Relaxed crystal structures

Nb8Al16C20F (R-3m), no spin, relaxed in r2SCAN:
{"group": "R-3m", "cell": {"a": 6.556, "c": 40.789}, "sites": [["Nb", "6c", 0, 0, 0.3632], ["Nb", "18h", 0.5001, 0.4999, 0.3629], ["Al", "6c", 0, 0, 0.0873], ["Al", "18h", 0.502, 0.498, 0.0859], ["Al", "6c", 0, 0, 0.1899], ["Al", "18h", 0.4973, 0.5027, 0.1912], ["C", "3a", 0, 0, 0], ["C", "9e", 0.5, 0, 0], ["C", "6c", 0, 0, 0.1352], ["C", "18h", 0.5049, 0.4951, 0.1325], ["C", "6c", 0, 0, 0.2709], ["C", "18h", 0.5008, 0.4992, 0.2694], ["F", "3b", 0, 0, 0.5]]}

Nb8Al16C20F (R3m), no spin, relaxed in r2SCAN:
{"group": "R3m", "cell": {"a": 6.563, "c": 40.565}, "sites": [["Nb", "3a", 0, 0, 0.3633], ["Nb", "9b", 0.5032, 0.4968, 0.3661], ["Nb", "3a", 0, 0, 0.6396], ["Nb", "9b", 0.4995, 0.5005, 0.6385], ["Al", "3a", 0, 0, 0.09], ["Al", "9b", 0.4968, 0.5032, 0.0905], ["Al", "3a", 0, 0, 0.9158], ["Al", "9b", 0.5007, 0.4993, 0.9154], ["Al", "3a", 0, 0, 0.1934], ["Al", "9b", 0.501, 0.499, 0.1928], ["Al", "3a", 0, 0, 0.8143], ["Al", "9b", 0.4999, 0.5001, 0.8141], ["C", "3a", 0, 0, 0.0018], ["C", "9b", 0.5003, 0.4997, 0.0022], ["C", "3a", 0, 0, 0.1379], ["C", "9b", 0.5026, 0.4974, 0.1393], ["C", "3a", 0, 0, 0.8689], ["C", "9b", 0.5001, 0.4999, 0.868], ["C", "3a", 0, 0, 0.271], ["C", "9b", 0.4997, 0.5003, 0.2713], ["C", "3a", 0, 0, 0.7341], ["C", "9b", 0.4921, 0.5079, 0.7313], ["F", "3a", 0, 0, 0.4328]]}

Nb14Al28C35N (R3), no spin, relaxed in r2SCAN:
{"group": "R3", "cell": {"a": 8.628, "c": 40.35}, "sites": [["Nb", "3a", 0, 0, 0.3633], ["Nb", "9b", 0.1431, 0.4278, 0.3652], ["Nb", "9b", 0.8566, 0.5707, 0.3649], ["Nb", "3a", 0, 0, 0.6396], ["Nb", "9b", 0.1416, 0.427, 0.6398], ["Nb", "9b", 0.8579, 0.5721, 0.6393], ["Al", "3a", 0, 0, 0.0889], ["Al", "9b", 0.1548, 0.4446, 0.0874], ["Al", "9b", 0.8632, 0.5844, 0.0885], ["Al", "3a", 0, 0, 0.9183], ["Al", "9b", 0.1448, 0.4303, 0.9158], ["Al", "9b", 0.8605, 0.5773, 0.9166], ["Al", "3a", 0, 0, 0.1919], ["Al", "9b", 0.1484, 0.4317, 0.1975], ["Al", "9b", 0.8388, 0.5624, 0.1924], ["Al", "3a", 0, 0, 0.799], ["Al", "9b", 0.1259, 0.4316, 0.8129], ["Al", "9b", 0.8731, 0.5915, 0.8171], ["C", "3a", 0, 0, 0.0021], ["C", "9b", 0.1415, 0.4279, 0.0021], ["C", "9b", 0.8568, 0.571, 0.0023], ["C", "3a", 0, 0, 0.1377], ["C", "9b", 0.1697, 0.4626, 0.1365], ["C", "9b", 0.8457, 0.576, 0.1381], ["N", "3a", 0, 0, 0.872], ["C", "9b", 0.1388, 0.4282, 0.8669], ["C", "9b", 0.8627, 0.5829, 0.8677], ["C", "3a", 0, 0, 0.27], ["C", "9b", 0.1438, 0.4285, 0.2694], ["C", "9b", 0.8558, 0.5722, 0.2704], ["C", "3a", 0, 0, 0.7383], ["C", "9b", 0.1388, 0.4304, 0.7344], ["C", "9b", 0.8614, 0.5752, 0.7329], ["C", "3a", 0, 0, 0.4585]]}
